Relaxed point defects in TiO2 (I41/amd)

Each is one defect in a periodic cell, named by the atoms that it adds and removes. Nearby atoms may have rearranged, and its site needn't be the most stable one. Unless it was free, the lattice is the bulk crystal's, which may come from another functional.

One interstitial Cl atom (ClO48Ti24, charge +1), loosely relaxed in r2SCAN:
73
Lattice="0 0 9.5834 -7.5558 7.5558 0 -9.4447 -1.8889 4.7917" pbc="T T T"
Ti -7.654 6.626 1.146
Ti -3.842 2.839 1.172
O -5.68 2.807 1.594
O -9.472 6.452 1.59
O -11.313 6.636 3.137
O -7.536 6.619 3.118
O -7.565 2.84 3.18
O -3.788 2.781 3.176
Ti -5.628 -0.958 3.577
Ti -9.45 2.835 3.572
Ti -5.67 2.833 3.584
Ti -9.445 6.587 3.574
O -9.388 0.935 4.003
O -5.746 0.935 4.01
O -1.862 0.93 3.974
O -13.239 4.705 3.951
O -9.419 4.721 3.993
O -5.689 4.728 3.959
O -9.922 -1 5.476
O -5.212 -0.996 5.477
O -9.57 2.843 5.541
O -5.53 2.843 5.54
O -13.329 2.848 5.569
O -9.476 6.597 5.568
Ti -9.616 0.995 5.943
Ti -5.508 0.964 5.948
Ti -13.13 4.726 5.942
Ti -1.846 0.933 5.957
Ti -9.43 4.721 5.985
Ti -5.656 4.699 5.98
Cl -7.56 -0.397 6.261
O -7.561 1.399 6.312
O -15.11 5.098 6.298
O -3.739 1.044 6.382
O -11.396 1.067 6.39
O -11.313 4.608 6.412
O -7.558 4.648 6.369
O -9.443 0.9 7.92
O -5.687 0.914 7.932
O -1.912 0.907 7.928
O -13.254 4.701 7.92
O -5.67 4.664 7.939
O -9.442 4.742 7.978
Ti -11.349 0.932 8.394
Ti -3.781 0.933 8.395
Ti -15.115 4.729 8.423
Ti -11.343 4.699 8.376
Ti -7.552 4.707 8.367
Ti -7.569 0.949 8.46
O -7.498 6.59 8.744
O -11.328 2.822 8.782
O -7.581 2.829 8.806
O -3.787 2.825 8.79
O -11.355 6.6 8.761
O -7.545 -0.962 8.9
O -11.394 4.71 10.348
O -11.31 0.941 10.351
O -3.745 0.935 10.357
O -7.584 0.956 10.379
O -15.128 4.697 10.379
O -7.479 4.735 10.36
Ti -11.347 6.594 10.749
Ti -7.546 -0.959 10.833
Ti -11.346 2.831 10.77
Ti -7.576 2.867 10.79
O -9.447 -0.942 11.178
O -5.663 -0.926 11.175
O -13.219 2.852 11.177
O -9.453 2.886 11.172
O -7.556 -0.977 12.801
O -11.339 2.79 12.758
Ti -9.489 -0.972 13.167
Ti -13.232 2.828 13.157

One interstitial Cl atom (ClO48Ti24, charge +5), loosely relaxed in r2SCAN:
73
Lattice="0 0 9.5834 -7.5558 7.5558 0 -9.4447 -1.8889 4.7917" pbc="T T T"
Ti -3.809 2.836 1.125
Ti -7.538 6.379 1.188
O -5.692 2.778 1.556
O -9.412 6.574 1.627
O -7.591 2.665 3.133
O -3.856 2.916 3.141
O -11.393 6.536 3.144
O -7.503 6.711 3.293
Ti -9.475 2.869 3.523
Ti -5.694 -1.003 3.571
Ti -5.728 2.729 3.552
Ti -9.633 6.563 3.554
O -2.053 0.957 3.869
O -5.766 4.634 3.948
O -9.376 4.703 3.914
O -5.64 0.898 3.963
O -13.188 4.703 3.955
O -9.464 0.75 4.141
O -5.785 -0.973 5.534
O -13.212 2.818 5.525
O -9.439 2.911 5.544
O -9.492 6.638 5.5
O -5.688 2.829 5.551
Ti -5.691 0.905 5.91
Ti -2.025 0.99 5.874
Ti -9.487 1.17 5.947
Ti -13.179 4.69 5.917
Ti -5.644 4.681 5.966
Ti -9.437 4.825 5.959
O -3.829 0.932 6.333
O -11.311 4.746 6.346
O -11.331 1.012 6.409
O -7.582 1.068 6.364
O -15.109 4.59 6.388
O -7.532 4.852 6.37
O -9.425 -0.942 6.563
O -5.642 0.863 7.941
O -1.913 0.932 7.858
O -13.153 4.706 7.944
O -9.399 4.834 7.926
O -5.665 4.8 7.936
Cl -9.269 -0.943 8.066
O -9.406 0.87 8.065
O -7.724 -0.942 8.343
Ti -7.389 1.225 8.278
Ti -14.912 4.454 8.316
Ti -7.521 4.84 8.302
Ti -3.76 0.944 8.358
Ti -11.531 1.037 8.355
Ti -11.257 4.745 8.35
O -3.832 2.824 8.735
O -11.235 2.854 8.736
O -7.541 2.957 8.707
O -11.309 6.617 8.758
O -7.54 6.796 8.947
O -7.521 0.885 10.184
O -15.023 4.782 10.215
O -11.426 0.956 10.309
O -3.695 0.95 10.328
O -11.304 4.722 10.331
O -7.586 4.65 10.368
Ti -11.336 2.856 10.732
Ti -11.299 6.616 10.697
Ti -7.455 -0.973 10.793
Ti -7.565 2.725 10.77
O -9.462 -0.911 11.02
O -5.634 -0.901 11.107
O -13.222 2.861 11.141
O -9.449 2.769 11.156
O -7.562 -0.99 12.649
O -11.319 2.767 12.736
Ti -9.508 -0.931 12.868
Ti -13.207 2.812 13.128

One interstitial Cl atom (ClO48Ti24, atomic moments summing to 0.9 μB), relaxed in r2SCAN:
73
Lattice="0 0 9.5834 -7.5558 7.5558 0 -9.4447 -1.8889 4.7917" pbc="T T T"
Ti -3.787 2.849 1.222
Ti -7.533 6.65 1.206
O -5.676 2.875 1.629
O -9.455 6.635 1.596
O -7.561 2.828 3.204
O -3.798 2.794 3.204
O -11.35 6.615 3.206
O -7.558 6.61 3.207
Ti -5.665 -0.923 3.623
Ti -9.449 2.82 3.595
Ti -5.667 2.84 3.616
Ti -9.457 6.619 3.572
O -9.433 0.953 4.027
O -5.644 0.965 4.029
O -1.882 0.964 4.005
O -13.262 4.742 4.02
O -9.443 4.721 4.013
O -5.677 4.73 4.026
O -9.466 2.834 5.543
O -9.471 6.635 5.517
O -9.532 -0.914 5.636
O -5.695 -0.926 5.608
O -5.685 2.849 5.605
O -13.226 2.858 5.605
Ti -1.904 0.946 6.022
Ti -9.462 0.972 6.01
Ti -5.681 0.967 6.011
Ti -13.23 4.748 6.004
Ti -9.457 4.722 5.971
Ti -5.677 4.743 6.001
O -7.581 0.942 6.413
O -3.785 0.928 6.434
O -11.345 1.01 6.436
O -15.109 4.755 6.445
O -11.342 4.785 6.42
O -7.57 4.772 6.425
O -9.471 3.874 7.883
O -9.455 1.016 8.018
O -5.699 1.036 7.964
O -1.906 0.996 8.031
O -13.245 4.662 7.99
O -5.662 4.667 7.986
Cl -9.444 5.994 8.208
Ti -11.354 0.926 8.404
Ti -7.572 0.932 8.404
Ti -3.842 0.956 8.428
Ti -11.41 4.634 8.412
Ti -7.497 4.633 8.414
Ti -15.136 4.727 8.415
O -7.534 -0.931 8.807
O -3.807 2.852 8.83
O -11.549 2.797 8.857
O -7.389 2.808 8.856
O -11.74 6.68 8.885
O -7.138 6.689 8.893
O -11.319 0.934 10.415
O -7.605 0.945 10.399
O -3.751 0.97 10.426
O -15.121 4.736 10.397
O -11.262 4.72 10.359
O -7.642 4.729 10.363
Ti -7.567 -0.923 10.813
Ti -11.355 2.826 10.814
Ti -7.564 2.842 10.818
Ti -11.377 6.63 10.787
O -9.455 -1.006 11.241
O -5.684 -0.968 11.228
O -9.457 2.827 11.192
O -13.235 2.877 11.22
O -7.541 -0.793 12.776
O -11.349 2.83 12.796
Ti -9.399 -0.939 13.218
Ti -13.223 2.845 13.213

One interstitial Cl atom (ClO48Ti24, charge +4, atomic moments summing to 0.9 μB), loosely relaxed in r2SCAN:
73
Lattice="0 0 9.5834 -7.5558 7.5558 0 -9.4447 -1.8889 4.7917" pbc="T T T"
Ti -3.691 2.882 1.182
Ti -7.422 6.743 1.207
O -9.453 6.543 1.468
O -5.592 2.819 1.584
O -7.6 2.756 3.102
O -11.321 6.668 3.141
O -7.585 6.663 3.144
O -3.767 2.854 3.187
Ti -5.693 -0.943 3.599
Ti -5.637 2.814 3.604
Ti -9.463 6.645 3.643
Ti -9.438 2.793 3.677
O -9.451 0.914 3.989
O -5.669 0.939 3.987
O -1.88 0.963 3.987
O -13.161 4.718 3.975
O -9.442 4.722 3.957
O -5.723 4.71 3.975
O -9.471 -0.922 5.599
O -5.686 -0.947 5.566
O -13.207 2.839 5.553
O -9.44 2.833 5.552
O -5.682 2.824 5.562
O -9.469 6.607 5.559
Ti -13.219 4.739 5.94
Ti -5.704 4.697 5.927
Ti -9.408 0.95 6.009
Ti -5.66 0.936 5.982
Ti -1.903 0.919 6.004
Ti -9.451 4.735 5.954
O -11.305 0.969 6.404
O -7.55 0.95 6.393
O -3.779 0.96 6.388
O -15.083 4.691 6.367
O -11.34 4.735 6.369
O -7.558 4.735 6.377
O -9.451 4.69 7.903
O -5.663 0.925 7.975
O -1.897 0.862 7.973
O -9.433 1.002 7.975
O -13.243 4.715 7.956
O -5.654 4.72 7.968
Ti -11.376 4.726 8.266
Ti -7.522 4.712 8.279
Ti -11.317 0.949 8.365
Ti -7.545 0.93 8.364
Ti -3.783 0.947 8.357
Ti -15.12 4.719 8.386
O -7.572 -0.946 8.774
O -3.739 2.825 8.773
O -11.39 2.877 8.832
O -7.482 2.87 8.826
O -11.377 6.557 8.843
O -7.538 6.556 8.848
O -15.133 4.703 10.343
O -11.281 0.913 10.384
O -7.614 0.906 10.374
O -3.74 0.978 10.371
O -11.252 4.711 10.615
Cl -9.452 4.674 10.601
O -7.634 4.702 10.607
Ti -7.615 -1.005 10.766
Ti -3.942 -0.788 10.782
Ti -11.527 2.685 10.766
Ti -7.342 2.675 10.768
O -9.442 3.015 10.904
O -9.464 -0.975 11.196
O -5.722 -0.943 11.168
O -13.279 2.842 11.157
O -11.285 2.765 12.685
O -7.568 -0.997 12.766
Ti -9.453 -0.965 13.156
Ti -13.229 2.829 13.186

One interstitial Cl atom (ClO96Ti48, charge +3), loosely relaxed in r2SCAN:
145
Lattice="0 -7.5558 9.5834 0 7.5558 9.5834 -11.3336 -7.5558 0" pbc="T T T"
O -3.757 -2.851 0.987
Ti -11.231 -8.356 1.212
Ti -7.641 -4.721 1.183
O -1.891 -0.876 1.497
O -5.735 -4.735 1.598
O -3.736 -4.771 3.12
O -7.562 -4.715 3.196
O -3.765 -0.898 3.172
O -0.017 -0.897 3.17
Ti -9.432 -8.493 3.61
Ti -9.455 -4.718 3.614
Ti -5.694 -4.719 3.624
Ti -1.892 -0.908 3.643
O -9.448 -6.605 4.002
O -5.655 -6.608 3.997
O -5.626 -2.834 3.99
O -1.889 -2.826 4.018
O -1.889 0.962 4.007
O -9.439 -8.497 5.576
O -9.449 -4.717 5.589
O -5.663 -4.721 5.574
O -1.891 -4.734 5.579
O -5.674 -0.943 5.578
O -1.89 -0.925 5.583
O -1.89 2.842 5.587
Ti -9.457 -10.38 5.978
Ti -9.43 -6.603 5.988
Ti -5.678 -6.619 5.988
Ti -9.395 -2.825 5.976
Ti -5.656 -2.827 5.983
Ti -1.89 -2.808 5.988
Ti -1.89 0.978 6.002
O -7.554 -6.604 6.394
O -3.777 -6.614 6.399
O -11.317 -2.825 6.398
O -7.541 -2.838 6.389
O -3.772 -2.831 6.383
O -0.006 -2.83 6.381
O -3.779 0.942 6.398
O 0 0.942 6.397
O -1.889 4.697 7.948
O -9.455 -10.387 7.963
O -1.889 -6.664 7.981
O -9.441 -6.607 7.976
O -5.665 -6.631 7.974
O -9.422 -2.82 7.979
O -5.656 -2.833 7.967
O -1.888 -2.83 7.965
O -5.67 0.946 7.977
O -1.889 1.008 7.982
Ti -11.328 -6.625 8.35
Ti -11.294 -2.832 8.298
Ti -7.578 -10.389 8.388
Ti -7.554 -6.615 8.39
Ti -3.785 -6.605 8.36
Ti -7.532 -2.832 8.392
Ti -3.774 -2.835 8.358
Ti -0.002 -2.833 8.354
Ti -7.557 0.941 8.389
Ti -3.783 0.929 8.351
O -7.576 -8.501 8.792
O -3.802 -8.537 8.841
O -11.256 -4.695 8.819
O -7.531 -4.723 8.793
O -3.762 -4.728 8.775
O -0.014 -4.726 8.774
O -11.311 -0.979 8.838
O -7.535 -0.945 8.793
O -3.766 -0.941 8.778
O -0.009 -0.939 8.777
O -3.857 2.861 8.819
O -11.299 -14.123 10.369
O -11.332 -10.389 10.354
O -7.574 -10.39 10.37
O -7.54 -6.612 10.373
O -3.816 -6.569 10.372
O -7.54 -2.833 10.372
O -3.781 -2.835 10.356
O -7.574 0.945 10.373
O -3.761 0.907 10.376
O -0.019 0.906 10.375
O -0.022 4.705 10.568
Ti -7.596 -8.502 10.773
Ti -3.885 -8.358 10.799
Ti -11.136 -4.869 10.767
Ti -7.477 -4.722 10.767
Ti -3.763 -4.685 10.781
Ti -0.017 -4.683 10.779
Ti -3.77 -0.985 10.787
Ti -0.008 -0.986 10.784
Ti -7.518 -0.943 10.773
Ti -3.981 2.688 10.767
Cl -1.891 4.636 10.758
O -1.891 2.912 10.893
O -9.467 -12.263 11.197
O -9.455 -8.495 11.188
O -5.696 -8.51 11.186
O -9.382 -4.736 11.18
O -5.649 -4.709 11.196
O -1.89 -4.721 11.182
O -1.889 -0.967 11.186
O -9.42 -0.95 11.184
O -5.658 -0.938 11.187
O -0.046 2.784 12.703
O -7.56 -8.502 12.774
O -7.554 -4.715 12.78
O -3.774 -4.709 12.765
O -0.006 -4.708 12.764
O -3.776 -0.96 12.764
O -0.003 -0.958 12.764
O -7.556 -0.945 12.773
Ti -9.449 -8.494 13.184
Ti -5.687 -8.496 13.197
Ti -9.424 -4.717 13.206
Ti -5.661 -4.721 13.196
Ti -1.889 -4.712 13.177
Ti -1.89 -0.962 13.173
Ti -5.667 -0.94 13.181
Ti -1.891 2.806 13.285
O -9.443 -10.384 13.592
O -9.458 -6.606 13.579
O -5.666 -6.608 13.586
O -9.488 -2.831 13.57
O -5.67 -2.829 13.589
O -1.888 -2.835 13.588
O -1.89 0.926 13.585
O -9.438 -8.494 15.166
O -9.452 -4.719 15.154
O -5.664 -4.719 15.171
O -1.888 -0.957 15.171
O -5.675 -0.94 15.165
Ti -9.436 -6.615 15.569
Ti -5.683 -6.604 15.573
Ti -5.718 -2.826 15.556
Ti -1.887 -2.84 15.576
Ti -1.891 0.894 15.588
O -7.559 -6.601 15.977
O -7.572 -2.837 15.969
O -3.794 -2.825 15.98
O -0.002 0.945 15.979
O -9.447 -6.63 17.556
O -5.69 -2.822 17.559
Ti -11.326 -6.603 17.939
Ti -3.817 -2.832 17.878
O -7.582 -4.723 18.374

One interstitial Cl atom (ClO96Ti48, charge +2, atomic moments summing to 0.9 μB), loosely relaxed in r2SCAN:
145
Lattice="0 -7.5558 9.5834 0 7.5558 9.5834 -11.3336 -7.5558 0" pbc="T T T"
O -3.765 -2.825 0.789
Ti -7.335 -4.622 1.173
Ti -0.112 -0.998 1.195
Cl -9.446 -6.335 1.372
O -5.584 -4.607 1.623
O -1.925 -1.032 1.625
O -7.577 -4.745 3.12
O -11.314 -8.505 3.161
O -3.762 -4.744 3.208
O -3.779 -0.934 3.206
Ti -5.637 -4.727 3.64
Ti -1.898 -0.956 3.62
Ti -5.667 -0.943 3.608
Ti -9.441 -8.519 3.659
Ti -9.445 -4.712 3.674
O -5.687 -6.615 4.004
O -5.68 -2.834 4.012
O -1.88 -2.839 4.015
O -1.864 0.94 4.003
O -9.437 -6.626 4.095
O -9.442 -8.519 5.609
O -9.443 -4.712 5.587
O -5.667 -4.724 5.59
O -1.89 -4.723 5.595
O -5.661 -0.945 5.591
O -1.882 -0.945 5.592
O -1.885 2.831 5.59
Ti -9.442 -10.413 6.011
Ti -9.438 -6.627 6.033
Ti -5.663 -6.618 6.004
Ti -9.441 -2.808 6.003
Ti -5.661 -2.823 6
Ti -1.896 -2.839 6
Ti -5.643 0.943 5.987
Ti -1.881 0.936 6.001
O -11.328 -6.608 6.414
O -7.553 -6.607 6.417
O -3.783 -6.609 6.397
O -11.329 -2.833 6.401
O -7.554 -2.833 6.402
O -3.778 -2.832 6.403
O 0.001 -2.839 6.404
O -3.766 0.945 6.397
O -9.442 -10.389 7.987
O -9.441 -6.592 8.011
O -5.666 -6.607 7.987
O -1.903 -6.612 7.967
O -9.441 -2.83 7.976
O -5.668 -2.813 7.985
O -1.89 -2.833 7.984
O -1.882 0.95 7.984
O -5.648 0.956 7.967
O -1.88 4.746 7.985
Ti -7.551 -10.368 8.369
Ti -7.547 -6.602 8.394
Ti -3.782 -6.602 8.399
Ti -11.327 -2.83 8.375
Ti -7.555 -2.831 8.376
Ti -3.78 -2.819 8.396
Ti 0 -2.811 8.367
Ti -7.527 0.947 8.354
Ti -3.768 0.953 8.391
Ti -0.001 0.957 8.39
O -11.331 -12.276 8.806
O -11.318 -8.49 8.793
O -7.563 -8.49 8.795
O -3.792 -8.489 8.802
O -7.548 -4.711 8.804
O -3.798 -4.714 8.801
O -11.312 -0.933 8.8
O -7.564 -0.933 8.801
O -3.761 -0.93 8.801
O -3.747 2.841 8.801
O 0.001 2.846 8.802
O -7.494 -10.355 10.374
O -7.55 -6.601 10.388
O -3.756 -6.602 10.385
O -0.364 -6.617 10.375
O -11.306 -2.834 10.383
O -7.586 -2.834 10.384
O -3.79 -2.822 10.373
O -0.06 -2.799 10.374
O -7.196 0.941 10.379
O -3.798 0.956 10.387
O -0.005 0.956 10.386
Ti -11.327 -8.465 10.788
Ti -7.558 -8.468 10.791
Ti -3.813 -8.498 10.784
Ti -11.313 -4.725 10.79
Ti -7.573 -4.727 10.79
Ti -3.856 -4.707 10.779
Ti -0.22 -4.618 10.752
Ti -7.441 -1.002 10.778
Ti -3.739 -0.932 10.786
Ti -3.697 2.846 10.778
O -9.445 -12.127 11.001
O -9.442 -0.802 11.101
O -9.443 -8.511 11.187
O -5.67 -8.483 11.2
O -9.444 -4.73 11.199
O -5.689 -4.702 11.204
O -1.971 -4.605 11.208
O -5.628 -1.03 11.21
O -1.883 -0.929 11.199
O -1.864 2.852 11.203
O -11.307 -12.304 12.703
O -7.571 -0.952 12.747
O -11.326 -8.494 12.772
O -7.558 -8.495 12.774
O -11.324 -4.724 12.781
O -7.561 -4.723 12.782
O -3.789 -4.744 12.794
O -3.77 -0.933 12.789
Ti -9.443 -8.49 13.181
Ti -9.444 -4.733 13.195
Ti -5.679 -4.725 13.206
Ti -1.916 -4.727 13.222
Ti -5.652 -0.955 13.204
Ti -1.881 -0.946 13.191
Ti -1.873 2.828 13.203
O -9.442 -10.393 13.584
O -9.443 -6.614 13.594
O -5.68 -6.612 13.593
O -9.443 -2.836 13.594
O -5.668 -2.836 13.601
O -1.869 -2.836 13.594
O -1.87 0.941 13.591
O -9.443 -8.498 15.169
O -9.441 -4.728 15.177
O -5.662 -4.721 15.18
O -5.667 -0.944 15.177
O -1.89 -0.948 15.173
Ti -9.442 -6.614 15.588
Ti -5.655 -2.836 15.587
Ti -1.887 -2.826 15.583
Ti -1.908 0.94 15.568
O -7.545 -6.612 15.985
O -7.551 -2.836 15.987
O -3.772 -2.832 15.988
O -0.005 0.945 15.984
O -9.441 -6.61 17.562
O -5.661 -2.836 17.569
Ti -0.024 0.945 17.937
Ti -3.77 -2.822 17.976
O -7.557 -4.719 18.39

One interstitial F atom (FO48Ti24, charge -1), relaxed in r2SCAN:
73
Lattice="0 0 9.5834 -7.5558 7.5558 0 -9.4447 -1.8889 4.7917" pbc="T T T"
Ti -3.772 2.805 1.196
Ti -7.759 6.608 1.195
O -5.646 2.729 1.627
O -1.876 -0.185 1.884
O -11.283 6.424 3.15
O -7.547 2.807 3.185
O -3.756 2.825 3.196
O -7.6 6.437 3.169
Ti -5.632 -0.98 3.544
Ti -5.654 2.797 3.59
Ti -9.435 2.852 3.592
Ti -9.442 6.662 3.696
O -9.433 0.936 3.982
O -5.596 0.902 3.988
O -13.258 4.688 3.994
O -9.434 4.718 4.01
O -5.648 4.69 3.99
O -1.888 0.979 4.128
O -9.346 -0.965 5.546
O -5.661 -0.966 5.565
O -13.273 2.801 5.594
O -9.46 2.81 5.574
O -5.698 2.794 5.566
O -9.459 6.615 5.646
Ti -9.445 0.92 5.966
Ti -5.67 0.909 5.986
Ti -13.306 4.708 5.975
Ti -9.481 4.709 5.999
Ti -5.687 4.703 5.971
Ti -1.859 0.998 6.064
O -11.332 0.901 6.393
O -7.558 0.941 6.391
O -3.783 0.953 6.415
O -11.372 4.706 6.381
O -7.556 4.713 6.386
O -15.166 4.776 6.399
O -9.463 4.637 7.923
O -9.452 0.901 7.963
O -5.687 0.906 7.98
O -1.881 0.956 8.03
O -13.257 4.677 7.953
O -5.685 4.689 7.965
Ti -15.143 4.689 8.342
Ti -11.327 0.944 8.409
Ti -7.577 0.923 8.394
Ti -3.801 0.909 8.381
Ti -11.367 4.697 8.368
Ti -7.558 4.708 8.389
O -7.591 -0.981 8.781
O -11.3 2.821 8.795
O -7.602 2.812 8.786
O -3.777 2.811 8.802
O -11.301 6.585 8.763
O -7.599 6.593 8.778
O -3.852 0.907 10.342
F -9.444 5.522 10.295
O -7.564 0.924 10.36
O -11.311 0.969 10.413
O -15.09 4.695 10.368
O -11.632 4.69 10.351
O -7.269 4.677 10.361
Ti -7.474 -0.965 10.769
Ti -11.353 2.884 10.802
Ti -7.536 2.855 10.772
Ti -11.119 6.604 10.774
O -9.42 -0.954 11.201
O -5.62 -0.897 11.181
O -13.246 2.734 11.212
O -9.436 2.915 11.182
O -7.518 -0.982 12.757
O -11.339 2.841 12.776
Ti -9.409 -0.959 13.166
Ti -13.243 2.799 13.173

One interstitial F atom (FO48Ti24, charge +1), loosely relaxed in r2SCAN:
73
Lattice="0 0 9.5834 -7.5558 7.5558 0 -9.4447 -1.8889 4.7917" pbc="T T T"
Ti -3.735 2.821 1.239
Ti -7.507 6.565 1.22
O -5.618 2.802 1.606
O -9.397 6.587 1.63
O -7.516 2.8 3.208
O -3.734 2.766 3.204
O -7.514 6.516 3.209
O -11.295 6.567 3.198
Ti -5.666 -0.971 3.617
Ti -9.403 2.79 3.621
Ti -5.642 2.828 3.605
Ti -9.358 6.539 3.62
O -9.416 0.911 4.03
O -5.62 0.911 4.044
O -1.83 0.892 4.026
O -13.201 4.684 4.018
O -9.399 4.682 4.028
O -5.582 4.703 4.008
O -9.397 -0.988 5.607
O -5.614 -0.994 5.562
O -13.209 2.8 5.63
O -9.395 2.792 5.611
O -5.641 2.816 5.554
O -9.413 6.572 5.606
Ti -9.395 0.91 6.005
Ti -5.624 0.911 5.994
Ti -1.848 0.901 6.008
Ti -13.185 4.708 6.021
Ti -9.395 4.684 6.02
Ti -5.625 4.672 6.013
O -11.284 0.871 6.431
O -7.505 0.887 6.433
O -3.736 0.924 6.427
O -15.061 4.708 6.439
O -11.295 4.653 6.412
O -7.507 4.699 6.426
O -5.6 0.201 8.012
O -9.404 0.914 8.009
O -1.854 0.908 8.01
O -5.631 1.665 7.967
O -5.625 4.581 8.018
O -9.413 4.7 7.988
O -13.168 4.813 8.02
Ti -11.303 0.848 8.403
Ti -7.569 0.912 8.414
Ti -3.678 1.044 8.405
Ti -11.284 4.554 8.38
Ti -15.062 4.705 8.422
Ti -7.527 4.672 8.417
O -7.71 -0.998 8.85
O -11.313 2.78 8.785
O -3.526 2.842 8.849
F -11.068 6.559 8.763
O -7.511 6.572 8.812
O -7.707 2.82 8.85
O -3.805 0.864 10.325
O -11.305 4.709 10.344
O -11.303 0.913 10.39
O -7.435 0.905 10.376
O -15.049 4.678 10.416
O -7.482 4.688 10.407
Ti -7.54 -0.991 10.791
Ti -11.288 2.797 10.83
Ti -7.52 2.797 10.797
Ti -11.301 6.564 10.902
O -9.414 -0.967 11.228
O -5.634 -0.998 11.2
O -13.179 2.801 11.227
O -9.406 2.784 11.213
O -7.526 -0.969 12.802
O -11.284 2.855 12.776
Ti -9.394 -0.991 13.22
Ti -13.19 2.838 13.204

One interstitial F atom (FO48Ti24, charge +3), loosely relaxed in r2SCAN:
73
Lattice="0 0 9.5834 -7.5558 7.5558 0 -9.4447 -1.8889 4.7917" pbc="T T T"
Ti -3.793 2.88 1.192
Ti -7.48 6.573 1.213
O -5.661 2.792 1.586
O -9.378 6.649 1.632
O -7.539 2.831 3.202
O -3.793 2.786 3.156
O -11.269 6.533 3.201
O -7.493 6.559 3.208
Ti -5.608 -0.996 3.598
Ti -9.44 2.791 3.603
Ti -5.696 2.882 3.582
Ti -9.333 6.531 3.621
O -9.36 0.907 4.014
O -5.641 0.926 3.997
O -1.847 0.891 4.014
O -13.174 4.7 4.018
O -9.403 4.675 4.012
O -5.585 4.722 3.988
O -9.304 -0.98 5.589
O -5.623 -0.958 5.588
O -13.184 2.808 5.607
O -9.425 2.774 5.599
O -5.633 2.829 5.571
O -9.43 6.569 5.602
Ti -5.654 0.947 5.858
Ti -9.457 0.901 5.962
Ti -1.758 0.87 5.96
Ti -13.167 4.734 6.019
Ti -9.4 4.657 6.002
Ti -5.644 4.718 5.992
O -11.347 0.749 6.334
O -15.043 4.672 6.42
O -11.289 4.666 6.404
O -7.512 4.731 6.395
O -7.468 0.925 6.535
O -3.811 0.892 6.522
O -9.57 1.01 7.954
O -1.72 0.974 7.976
O -9.397 4.582 7.968
O -5.64 4.663 7.991
O -13.144 4.865 8.007
O -5.838 1.171 8.187
Ti -3.454 1.051 8.349
Ti -11.438 0.846 8.403
Ti -11.266 4.552 8.369
Ti -15.037 4.733 8.394
Ti -7.524 4.704 8.394
Ti -7.857 0.954 8.494
O -7.604 -0.934 8.795
O -11.397 2.777 8.787
O -7.588 2.821 8.832
O -3.738 2.819 8.78
F -10.847 6.526 8.779
O -7.524 6.58 8.802
O -5.244 0.242 8.883
O -3.789 0.854 10.312
O -11.299 4.698 10.345
O -11.361 0.893 10.368
O -7.604 0.926 10.417
O -15.03 4.709 10.368
O -7.538 4.708 10.395
Ti -7.476 -0.976 10.769
Ti -11.317 2.768 10.814
Ti -7.553 2.838 10.804
Ti -11.243 6.492 10.903
O -9.38 -1.007 11.171
O -5.595 -0.977 11.209
O -13.194 2.843 11.212
O -9.443 2.812 11.201
O -7.473 -0.993 12.764
O -11.313 2.769 12.782
Ti -9.277 -0.998 13.213
Ti -13.213 2.861 13.164

One interstitial F atom (FO48Ti24, atomic moments summing to 0.9 μB), loosely relaxed in r2SCAN:
73
Lattice="0 0 9.5834 -7.5558 7.5558 0 -9.4447 -1.8889 4.7917" pbc="T T T"
Ti -3.788 2.811 1.186
Ti -7.547 6.603 1.186
O -1.879 -0.147 1.61
O -5.669 2.81 1.612
F -9.486 5.466 1.734
O -7.564 2.821 3.173
O -3.773 2.817 3.174
O -7.579 6.544 3.156
O -11.313 6.559 3.165
Ti -5.662 -0.966 3.575
Ti -9.448 2.824 3.584
Ti -5.67 2.811 3.577
Ti -9.447 6.58 3.613
O -9.452 0.935 3.976
O -5.655 0.922 3.983
O -1.879 0.93 4.033
O -13.212 4.705 3.99
O -5.663 4.704 3.987
O -9.43 4.682 4.078
O -9.264 -0.949 5.537
O -5.682 -0.961 5.561
O -13.231 2.811 5.58
O -9.476 2.793 5.59
O -5.678 2.811 5.567
O -9.452 6.596 5.564
Ti -9.434 0.919 5.98
Ti -5.666 0.926 5.976
Ti -1.888 0.947 5.992
Ti -13.223 4.707 5.971
Ti -9.447 4.687 6.006
Ti -5.669 4.698 5.977
O -11.337 0.836 6.374
O -3.778 0.927 6.388
O -7.545 0.973 6.394
O -15.133 4.731 6.383
O -11.346 4.723 6.387
O -7.557 4.71 6.39
O -13.243 4.718 7.949
O -9.447 0.907 7.957
O -5.665 0.88 7.966
O -1.883 0.961 7.979
O -9.452 4.662 7.997
O -5.668 4.735 7.965
Ti -11.332 0.91 8.376
Ti -7.554 0.929 8.372
Ti -3.78 0.923 8.375
Ti -15.118 4.698 8.375
Ti -11.349 4.684 8.376
Ti -7.553 4.706 8.38
O -7.586 -0.968 8.779
O -11.313 2.805 8.763
O -7.563 2.809 8.775
O -3.764 2.82 8.779
O -11.214 6.59 8.807
O -7.664 6.599 8.799
O -3.944 0.933 10.333
O -11.562 4.686 10.315
O -7.384 4.699 10.327
O -11.34 0.935 10.365
O -7.545 0.927 10.363
O -15.091 4.701 10.361
Ti -7.553 -0.962 10.759
Ti -11.347 2.828 10.765
Ti -7.552 2.823 10.763
Ti -11.328 6.598 10.771
O -9.436 -0.961 11.174
O -5.643 -0.927 11.172
O -13.236 2.755 11.19
O -9.447 2.84 11.158
O -7.541 -0.996 12.741
O -11.333 2.848 12.746
Ti -9.434 -0.949 13.163
Ti -13.225 2.809 13.164
